Relaxed structures from a DFT study of interstitial O near the interface of amorphous SiO2 on amorphous InGaZnO4

They can include metastable forms and reference structures, such as a clean host or a free molecule. Learned potentials proposed many of the starting structures, and made any amorphous part.

A periodic cell (Ga20In20O151Si35Zn20, charge -2), relaxed in HSE06:
246
Lattice="11 0 0 0 11 0 0 0 26.3236" pbc="T T T"
O 6.805 4.596 0.068
Si 9.218 10.1 0.143
O 7.545 10.005 0.217
O 4.571 10.53 0.283
O 6.67 1.949 0.444
O 1.407 7.638 0.379
O 9.692 0.559 0.474
O 4.543 3.784 0.498
Zn 0.487 5.915 0.46
Zn 8.794 2.179 0.678
O 2.008 2.51 0.654
O 1.874 10.445 0.742
Ga 6.225 0.214 0.758
In 5.288 5.962 0.88
O 9.612 6.058 1.048
O 6.797 7.41 1.128
O 9.912 9.045 1.2
O 3.739 7.731 1.319
Ga 0.828 9.001 1.562
Zn 2.97 3.914 1.851
In 8.611 7.509 2.125
In 1.724 1.091 2.162
O 1.02 4.876 2.233
O 9.076 3.182 2.281
Zn 4.505 9.38 2.325
O 6.006 10.88 2.535
O 4.276 5.365 2.643
Ga 10.628 3.829 3.005
O 0.498 10.586 3.029
O 1.655 8.29 3.103
O 3.294 10.759 3.132
O 3.104 2.47 3.233
O 5.969 2.921 3.223
Zn 3.356 7.093 3.3
O 10.097 7.166 3.482
O 0.543 2.299 3.58
Zn 7.819 2.637 3.631
In 4.812 1.232 3.745
Zn 0.757 6.326 3.674
Ga 5.511 4.589 3.801
O 7.882 8.671 3.898
O 6.976 5.726 4.033
O 4.798 8.261 3.965
Ga 1.924 9.895 4.117
Zn 7.16 10.422 4.118
O 8.411 0.907 4.396
In 10.551 0.727 4.631
O 10.061 4.55 4.63
Zn 6.449 7.498 4.654
O 2.305 6.306 4.859
Ga 2.361 2.314 4.964
In 9.671 8.314 5.06
O 1.773 0.598 5.322
O 5.58 10.94 5.298
O 4.747 4.786 5.474
In 8.258 5.169 5.615
O 4.219 2.17 5.654
O 7.247 3.258 5.671
O 2.555 9.096 5.672
O 10.72 9.918 5.714
Zn 4.638 9.178 5.76
O 1.812 3.685 6.076
Ga 3.038 5.08 6.085
O 10.175 1.916 6.332
Zn 10.817 3.776 6.274
O 0.1 7.157 6.274
O 8.464 7.192 6.4
In 8.027 1.402 6.497
Ga 1.847 7.593 6.474
Ga 5.532 3.542 6.701
O 5.978 7.924 6.652
Ga 4.607 0.799 6.899
O 8.154 10.311 6.936
In 1.961 10.554 7.238
O 9.441 4.883 7.406
O 3.056 6.435 7.358
O 4.197 10.1 7.514
O 6.063 1.716 7.594
Ga 7.511 8.646 7.558
Zn 10.002 9.955 7.584
O 6.551 4.931 7.66
Ga 10.011 6.768 7.726
O 2.954 1.279 7.89
O 4.025 3.959 7.922
Zn 5.253 6.581 7.911
O 1.651 8.649 8.225
Zn 10.449 1.764 8.351
O 8.538 2.264 8.389
O 0.319 0.048 8.456
Ga 2.56 2.927 8.484
O 9.266 8.343 8.539
Ga 7.939 4.027 8.597
O 0.712 3.264 8.733
O 0.375 6.176 8.904
O 6.799 9.117 9.239
Ga 6.53 1.4 9.43
In 2.321 6.944 9.398
O 4.402 7.543 9.454
In 4.715 9.566 9.53
Ga 10.829 4.616 9.665
Zn 4.884 4.154 9.812
O 6.607 3.225 9.888
O 5.014 0.537 10.024
O 8.986 4.709 9.993
Zn 0.96 9.559 9.984
O 3.208 2.903 10.28
In 8.374 9.593 10.511
O 7.748 0.658 10.593
O 3.492 5.518 10.579
O 6.336 5.94 10.594
O 2.837 10.02 10.763
O 10.344 10.229 10.841
In 3.269 1.005 11.11
O 1.428 7.887 11.129
O 0.579 4.827 11.347
Ga 7.997 5.687 11.279
Ga 4.835 6.652 11.305
O 9.873 2.335 11.439
Zn 2.421 4.175 11.517
In 7.836 2.53 11.682
O 9.115 7.068 11.66
Ga 10.697 0.736 11.854
O 1.388 1.432 12.058
O 4.77 8.36 12.081
O 5.861 2.365 12.361
In 0.207 6.761 12.374
O 7.591 9.402 12.477
Zn 10.584 3.711 12.628
O 7.776 4.433 12.613
In 2.742 8.803 12.706
O 4.652 5.581 13.08
O 3.737 1.063 13.183
Zn 8.589 7.939 13.334
O 2.274 6.746 13.396
Ga 5.846 9.12 13.446
O 10.039 10.895 13.431
Zn 8.042 0.071 13.496
O 2.546 4.065 13.466
Si 5.278 1.443 13.583
O 6.081 0.021 13.677
O 10.349 5.364 13.7
O 10.455 8.254 13.73
O 1.455 9.954 13.847
In 6.111 4.141 13.882
Si 3.213 5.517 13.897
O 8.345 1.936 13.976
In 2.002 1.999 14.036
O 10.949 2.572 14.159
Si 10.912 9.73 14.203
O 6.912 7.834 14.397
O 4.235 9.156 14.53
O 5.337 2.46 14.81
Si 9.548 2.41 14.965
Si 9.85 5.324 15.231
O 6.404 5.372 15.437
O 9.161 3.889 15.535
O 3.485 5.578 15.491
O 8.786 6.518 15.513
Si 7.165 6.735 15.602
O 10.392 9.899 15.751
O 2.182 1.967 16.017
Si 4.201 9.673 16.071
O 9.827 1.435 16.222
O 0.138 5.538 16.174
O 5.471 10.643 16.314
O 2.87 10.477 16.482
O 7.971 10.732 16.638
Si 9.58 10.918 16.707
Si 3.705 5.107 17.021
O 6.783 7.402 17.026
O 4.482 3.713 17.072
O 4.366 8.467 17.124
Si 2.58 0.935 17.15
Si 6.576 0.198 17.329
O 6.393 1.799 17.538
O 2.228 4.991 17.693
Si 0.688 5.471 17.671
O 4.604 6.098 17.94
Si 5.406 7.489 17.868
O 3.871 1.387 18.031
Si 5.01 2.528 18.006
O 10.059 10.692 18.229
O 1.418 0.782 18.257
O 0.582 6.968 18.298
O 10.76 4.491 18.556
O 6.462 10.539 18.8
Si 0.063 0.638 19.077
O 10.29 2.031 19.275
O 5.858 8.046 19.331
O 5.247 3.143 19.488
O 2.594 8.036 19.645
Si 10.469 3.525 19.809
Si 1.113 7.387 19.751
Si 5.897 9.564 19.939
O 4.356 9.866 20.34
O 0.376 0.049 20.539
O 0.154 8.463 20.479
O 9.119 3.958 20.594
O 3.106 4.236 20.646
O 1.187 6.081 20.677
Si 4.671 3.902 20.775
O 0.686 3.558 20.869
Si 3.346 8.746 20.896
O 5.391 5.338 21.007
Si 1.721 4.706 21.304
O 6.734 9.766 21.293
Si 0.653 9.717 21.387
O 4.057 7.592 21.776
O 2.215 9.513 21.754
O 4.867 2.969 22.074
Si 8.777 3.992 22.171
Si 5.025 6.374 22.203
O 7.433 3.179 22.485
O 8.607 5.53 22.638
O 6.434 7.012 22.629
O 6.14 0.889 22.834
O 8.877 8.143 22.788
O 10.898 9.795 22.791
Si 6.846 10.441 22.779
O 1.817 4.975 22.891
Si 6.077 2.477 23.013
O 10.021 3.408 23.007
O 8.443 10.718 22.98
Si 7.942 6.889 23.156
O 4.303 5.5 23.369
Si 9.448 9.536 23.407
O 6.272 9.526 23.939
Si 2.914 5.045 24.093
O 5.793 2.908 24.541
Si 10.458 3.44 24.566
O 2.922 3.523 24.67
O 0.608 2.323 24.762
O 7.84 6.845 24.776
O 9.581 9.48 25.008
O 2.817 0.841 25.079
O 10.822 4.918 25.134
O 2.993 9.015 25.219
O 2.569 6.08 25.305
Si 2.115 2.3 25.366
O 9.057 3.171 25.373
O 4.725 7.149 25.547
In 6.435 8.323 25.547
In 8.684 5.237 25.827
Si 3.067 10.462 25.929
Si 5.894 3.265 26.121
Si 3.057 7.568 26.07

A periodic cell (Ga40In40O301Si70Zn40, charge +2), relaxed in HSE06:
491
Lattice="11 11 0 -11 11 0 0 0 26.3236" pbc="T T T"
O -6.294 10.291 0.021
O -4.132 15.561 0.014
O 7.595 9.942 0.149
O -3.431 9.955 0.137
Si -1.754 10.077 0.07
Si 9.289 10.076 0.094
O -4.319 12.891 0.402
O 6.704 12.899 0.416
O 1.537 7.528 0.533
O -1.282 11.519 0.482
O 9.695 11.545 0.46
O 4.613 14.707 0.538
O 1.519 18.459 0.507
Zn 0.405 5.792 0.594
Zn -2.186 13.143 0.581
Zn 8.818 13.166 0.61
O -6.369 14.777 0.551
Zn 0.442 16.737 0.569
O 2.182 2.47 0.731
O 2.077 10.457 0.695
Ga -4.771 11.148 0.701
Ga 6.272 11.16 0.705
O 2.096 13.492 0.652
O -8.928 10.404 0.807
In -5.69 5.77 0.881
In 5.388 5.797 0.913
O -1.485 16.995 0.943
O -1.517 6.076 0.993
O -4.495 7.475 1.111
O -1.108 8.995 1.135
O -1.002 20.045 1.157
O 6.591 7.559 1.282
In -2.553 7.572 1.831
Ga 0.707 8.735 1.791
Zn 3.037 14.74 1.934
In -2.238 18.543 1.931
Ga 0.941 19.73 1.88
Zn 3.014 3.839 1.977
In 1.727 11.962 2.049
O -1.963 3.225 2.208
O 1.045 4.715 2.175
In -9.107 11.978 2.199
O -1.956 14.193 2.184
O 1.064 15.688 2.192
O 3.705 9.364 2.482
O 6.169 10.722 2.479
O -4.959 10.763 2.463
O 4.356 5.402 2.69
Zn 5.871 8.746 2.696
Zn -6.377 9.351 2.71
O 4.3 16.311 2.667
O -8.301 8.421 2.828
Ga -0.312 3.587 2.868
O 2.729 8.437 2.889
Ga -0.322 14.6 2.86
O 0.697 10.242 2.987
O 0.094 7.506 3.115
O -0.097 18.452 3.057
O 0.744 21.218 3.143
O 3.43 10.531 3.246
O 5.981 13.745 3.214
O -5.022 13.811 3.183
O 0.432 1.979 3.3
O -7.5 10.905 3.309
O 0.427 12.988 3.312
O 3.153 13.178 3.297
O -7.881 13.511 3.454
Zn -3.166 13.457 3.452
Zn 7.855 13.5 3.51
O -2.837 8.542 3.619
O 8.113 8.532 3.645
Zn 3.667 17.941 3.718
Ga 5.575 15.443 3.776
Ga -5.417 15.481 3.815
O -3.985 5.576 3.889
Zn 0.836 5.863 3.885
Zn 3.751 6.926 3.872
Zn -3.632 10.271 3.876
In 5.053 12.017 3.929
Zn 0.808 16.887 3.897
Zn 7.565 10.343 4.009
In -5.99 12.176 4.005
O -3.934 16.551 3.97
Ga -8.746 9.811 4.15
O -5.87 8.169 4.239
O -2.481 11.812 4.246
Ga 1.892 9.847 4.34
O 8.594 11.896 4.349
O 5.252 8.007 4.367
O -0.616 4.518 4.498
O -0.618 15.496 4.497
In -0.31 0.623 4.693
In -1.071 8.108 4.741
In -0.435 11.654 4.657
Zn -4.191 7.367 4.847
In -1.039 19.148 4.788
O 2.431 17.113 4.923
O 2.423 6.116 4.954
Zn 6.87 7.232 5.119
Ga 2.594 13.129 5.094
O 6.102 10.731 5.215
Ga -8.425 13.195 5.2
O -4.902 10.848 5.253
O 1.747 11.492 5.344
In -2.556 4.96 5.355
O -9.226 11.537 5.403
O 4.764 15.495 5.431
In -2.534 15.853 5.391
O -0.185 9.761 5.547
O -6.218 15.59 5.473
O -3.715 14.12 5.596
O 7.346 14.192 5.599
O 2.663 8.94 5.695
O -8.328 8.993 5.705
O -0.475 20.832 5.715
O -2.451 6.968 5.783
O 4.26 12.728 5.795
O -2.338 17.888 5.844
O -6.716 12.895 5.913
Zn 5.039 9.237 5.987
Zn -5.979 9.278 5.981
O 0.171 6.989 6.112
O 1.898 14.513 6.098
O 0.219 18.006 6.085
O 1.883 3.559 6.263
Ga 3.173 4.956 6.324
O -0.888 12.855 6.303
Ga 3.158 15.934 6.266
O -0.803 1.868 6.361
Zn -0.098 3.679 6.366
In -3.083 12.246 6.391
Zn -0.064 14.631 6.364
Ga 1.877 7.486 6.539
In 8.054 12.35 6.459
Ga 1.924 18.503 6.515
Ga 5.698 14.55 6.749
Ga -5.349 14.501 6.755
O -4.77 7.943 6.956
O 6.272 7.919 7.031
O -2.677 10.372 7.128
O -1.542 4.799 7.279
In 2.073 10.441 7.3
In -8.977 10.462 7.27
O -1.509 15.746 7.288
O 8.188 10.522 7.428
O 3.012 17.333 7.438
O 2.995 6.362 7.468
Zn -0.838 9.739 7.472
Ga -0.963 17.608 7.495
Ga -0.935 6.593 7.564
O -6.753 10.143 7.585
O 4.265 10.117 7.572
Ga 4.538 11.945 7.579
O -4.86 12.797 7.636
O 6.145 12.849 7.57
Zn -0.941 20.816 7.608
O -4.398 4.927 7.691
Ga -6.499 11.961 7.652
O -4.376 15.88 7.677
Ga -3.423 8.842 7.821
Ga 7.552 8.874 7.938
O 3.994 14.847 7.862
O -6.989 14.879 7.916
O 2.775 12.254 8.096
O -1.737 8.113 8.226
O 1.571 8.589 8.176
O -8.259 12.265 8.152
O -1.761 19.117 8.24
O 1.605 19.593 8.157
Zn -0.629 12.616 8.342
Zn -0.585 1.652 8.408
Zn -5.283 6.648 8.405
O 0.333 10.948 8.39
O -2.507 13.177 8.445
Ga 2.415 3.012 8.495
Zn 5.76 6.603 8.468
O -10.665 10.955 8.464
O 8.513 13.248 8.461
Ga 2.427 13.983 8.486
Ga -3.024 4.05 8.625
Ga -3.017 14.99 8.614
O 0.589 14.246 8.678
O 0.582 3.254 8.77
O 0.406 6.131 8.814
O 0.387 17.142 8.762
In 2.322 6.963 9.43
Ga 6.779 12.501 9.415
In 2.307 17.961 9.395
O -6.636 7.645 9.502
O 4.371 7.639 9.52
O -4.101 9.241 9.503
Ga -4.24 12.485 9.462
O 6.875 9.145 9.634
O 5.03 11.714 9.644
Ga -0.196 15.663 9.642
Ga -0.193 4.662 9.711
In -6.234 9.619 9.732
O -5.999 11.716 9.708
In 4.775 9.618 9.752
Zn 4.832 15.088 9.82
O -2.027 4.909 9.93
O -4.366 14.306 9.938
O 6.623 14.32 9.917
Zn -6.163 15.08 9.862
O -2.031 15.878 9.917
Zn 0.919 9.637 10.01
Zn 0.929 20.649 10.022
O -7.866 14.006 10.274
O 3.134 13.996 10.253
O -4.664 6.186 10.431
O -4.682 17.139 10.446
O 3.534 16.541 10.548
O 3.523 5.548 10.588
O 2.864 10.129 10.73
O -8.143 10.121 10.761
O -0.688 10.382 10.822
O 7.665 11.743 10.824
In -2.64 9.7 10.901
O 10.315 10.379 10.871
O -3.334 11.729 10.857
In 8.358 9.729 10.954
In 3.179 12.113 11.044
O 1.404 7.996 11.104
In -7.836 12.113 11.053
O 1.398 18.983 11.078
Ga -3.042 5.848 11.231
Ga -3.035 16.829 11.221
Ga -6.197 6.731 11.323
Ga 4.801 6.732 11.348
O 0.561 15.96 11.301
O -1.21 2.514 11.45
O 0.561 4.968 11.36
O -1.206 13.509 11.427
Zn 2.394 15.285 11.523
Zn 2.394 4.275 11.553
O -1.99 7.279 11.676
O -2.001 18.266 11.678
In -3.23 13.648 11.845
In 7.76 13.637 11.843
Ga -0.392 0.908 11.898
Ga -0.393 11.902 11.863
O 1.304 1.601 12.024
O 1.308 12.588 11.998
O -6.23 8.493 12.051
O 4.764 8.499 12.068
O 5.733 13.485 12.34
In 0.143 17.907 12.345
In 0.153 6.906 12.375
O -5.261 13.494 12.355
Zn -0.422 3.842 12.649
O -3.39 4.626 12.565
Zn -0.399 14.835 12.611
O -3.383 15.629 12.574
In -8.287 8.91 12.744
In 2.712 8.909 12.759
O -3.417 9.477 12.799
O 7.592 9.491 12.853
O 4.592 5.717 13.087
O -7.368 12.137 13.107
O 3.632 12.13 13.095
O 4.586 16.714 13.066
O 2.215 6.857 13.394
O -1.057 11.03 13.409
O 9.941 11.039 13.443
O 2.483 15.169 13.45
O 2.212 17.855 13.371
O 2.491 4.171 13.48
Zn -2.473 7.904 13.541
Ga -5.232 9.197 13.532
Zn -2.477 18.889 13.544
Ga 5.765 9.201 13.551
Si -5.85 12.541 13.557
Si 5.147 12.544 13.551
O -0.735 16.492 13.639
O -0.754 5.503 13.667
O -0.58 8.383 13.712
O -5.045 11.129 13.669
O 5.95 11.135 13.682
O -0.581 19.379 13.701
O -9.62 10.121 13.759
O 1.381 10.131 13.76
Zn -3.07 11.184 13.773
Si 3.145 5.626 13.915
Zn 7.925 11.184 13.864
In -5.01 15.229 13.906
In 5.986 15.239 13.897
Si 3.139 16.622 13.893
In 1.935 2.073 14.034
O -2.745 13.088 14.001
In 1.931 13.067 14.012
O 8.25 13.096 14.018
O -0.119 13.679 14.14
O -0.122 2.685 14.165
Si -0.149 9.874 14.16
Si -0.149 20.865 14.165
O -4.314 7.786 14.419
O 6.661 7.764 14.412
O -6.902 9.221 14.512
O 4.087 9.223 14.526
O -5.832 13.546 14.791
O 5.158 13.559 14.776
Si -1.514 2.549 14.993
Si -1.509 13.547 14.972
Si -1.23 5.456 15.212
Si -1.225 16.452 15.179
O -2.327 6.649 15.431
O -2.331 17.643 15.392
O -1.897 4.026 15.547
O -4.63 5.328 15.52
O 3.44 5.65 15.499
O -1.893 15.025 15.518
O -4.624 16.309 15.534
O 3.434 16.638 15.478
Si -3.973 6.748 15.636
Si -3.977 17.736 15.627
O -0.634 10.03 15.713
O -0.629 21.013 15.724
O -8.893 13.01 16.001
O 2.13 13.003 15.977
O 0.05 5.683 16.149
Si -6.93 9.698 16.08
Si 4.061 9.693 16.095
O 0.046 16.69 16.124
O -1.262 1.542 16.223
O -1.259 12.551 16.21
O -5.613 10.609 16.28
O 5.382 10.603 16.28
O 7.897 10.787 16.441
O -8.244 10.516 16.506
O 2.75 10.51 16.535
O -3.1 10.795 16.467
Si -1.492 11.018 16.659
Si 9.509 11.005 16.66
Si 3.603 5.122 17.027
Si 3.596 16.121 17.012
O -4.331 7.407 17.06
O 6.679 7.403 17.052
O -6.759 8.461 17.087
O 4.247 8.455 17.097
O -6.614 14.734 17.077
O 4.392 14.741 17.07
Si 6.513 11.193 17.242
Si -8.531 11.988 17.159
Si 2.475 12.001 17.157
Si -4.487 11.197 17.251
O -4.696 12.79 17.427
O 6.312 12.788 17.404
O 2.105 4.974 17.643
Si 0.587 5.521 17.649
O 2.094 15.966 17.62
Si 0.58 16.527 17.625
Si -5.73 7.502 17.873
Si 5.285 7.496 17.874
Si 4.962 13.53 17.944
O 4.48 6.11 17.968
O -7.22 12.411 18.028
O 3.791 12.419 18.021
Si -6.052 13.525 17.958
O 4.459 17.117 17.956
O -1.075 10.782 18.188
O 9.902 10.769 18.195
O -9.737 11.894 18.229
O 1.262 11.954 18.224
O 0.559 7.008 18.291
O 0.563 18.016 18.264
O -0.396 4.555 18.505
O -0.419 15.573 18.48
O -4.527 10.528 18.722
O 6.475 10.526 18.713
Si -0.09 0.707 19.057
Si -0.089 11.741 19.05
O -0.911 2.08 19.291
O -5.27 8.081 19.324
O 5.749 8.073 19.322
O -0.945 13.097 19.28
O -5.681 14.096 19.435
O 5.356 14.096 19.416
O 2.592 8.114 19.611
O 2.592 19.132 19.587
Si 1.142 7.402 19.728
Si -0.684 14.609 19.747
Si 1.155 18.395 19.701
Si -0.661 3.589 19.769
Si -5.139 9.607 19.889
Si 5.875 9.6 19.884
O -6.661 9.974 20.319
O 4.353 9.956 20.329
O 3.109 14.982 20.428
O 3.09 4.031 20.469
O 0.157 8.433 20.485
O -10.755 11.032 20.476
O 0.264 11.071 20.468
O 1.365 17.036 20.535
O 0.163 19.395 20.492
O 1.317 6.057 20.595
O 0.631 3.541 20.723
O -1.898 4.121 20.698
O 0.628 14.537 20.672
Si 4.691 14.845 20.661
Si -6.331 14.854 20.681
O -1.905 15.167 20.689
Si -7.678 8.843 20.849
O 5.237 5.361 20.884
Si 3.324 8.839 20.864
O 5.233 16.361 20.863
Si 1.746 4.605 21.12
Si 1.766 15.578 21.061
O -4.285 9.785 21.241
O 6.746 9.775 21.224
Si 0.603 9.755 21.319
Si 0.6 20.72 21.325
O -6.964 7.674 21.732
O -8.827 9.596 21.698
O 2.174 9.61 21.699
O 4.029 7.67 21.758
O -6.076 14.012 22.037
O 4.956 14.01 22.018
Si -6.013 6.414 22.059
Si 4.981 6.409 22.081
Si -2.192 3.972 22.278
Si -2.212 14.989 22.264
O 6.448 6.946 22.446
O -4.547 6.954 22.432
O 7.532 14.033 22.531
O -3.495 14.056 22.5
O 1.888 4.755 22.719
O -0.188 9.823 22.707
Si 6.762 10.364 22.743
O 1.893 15.719 22.658
O -0.175 20.78 22.72
Si -4.268 10.374 22.761
O 6.078 11.825 22.843
O -2.121 8.038 22.851
O -4.934 11.844 22.873
O -2.128 19.022 22.893
O -0.866 3.433 23.027
O -2.485 5.41 23.033
Si -4.911 13.44 22.983
Si 6.104 13.42 22.975
O -0.884 14.426 22.983
O -2.69 10.604 23.09
O 8.337 10.6 23.08
O -2.504 16.404 23.089
Si -3.17 6.883 23.221
O 4.342 5.577 23.349
O 4.334 16.585 23.321
Si -3.195 17.889 23.262
Si -1.583 9.48 23.388
Si 9.428 9.469 23.408
O -4.949 9.38 23.814
O 6.097 9.356 23.792
Si 2.905 5.05 23.916
Si 2.884 16.066 23.859
O -5.215 13.908 24.512
O 5.774 13.86 24.505
Si -0.461 14.412 24.543
Si -0.466 3.458 24.594
O 2.294 17.334 24.693
O 2.948 3.668 24.78
O 2.369 6.307 24.812
O -3.452 6.933 24.832
O 0.71 13.325 24.755
O 2.937 14.703 24.753
O 0.694 2.373 24.87
O -3.491 17.93 24.877
O 2.86 9.068 25.046
O -1.317 9.448 24.976
O 2.978 11.932 25.043
O -1.307 20.438 24.992
O -8.22 9.068 25.059
O -8.076 11.896 25.109
O -0.146 4.952 25.19
O -0.128 15.89 25.162
O -1.897 3.195 25.349
O -1.888 14.139 25.307
Si 2.217 2.353 25.431
Si 2.219 13.362 25.355
In -2.339 5.276 25.63
In -4.904 8.442 25.581
In 6.141 8.494 25.602
In -2.313 16.238 25.578
Si 2.752 7.586 25.724
Si 2.692 18.555 25.674
Si 3.166 10.493 25.817
Si -7.898 10.455 25.876
O -6.754 7.245 26.135
Si -5.066 14.22 26.084
Si 5.932 14.195 26.069
O 4.315 7.306 26.22
O -4.175 4.558 26.307
O 4.775 10.363 26.256
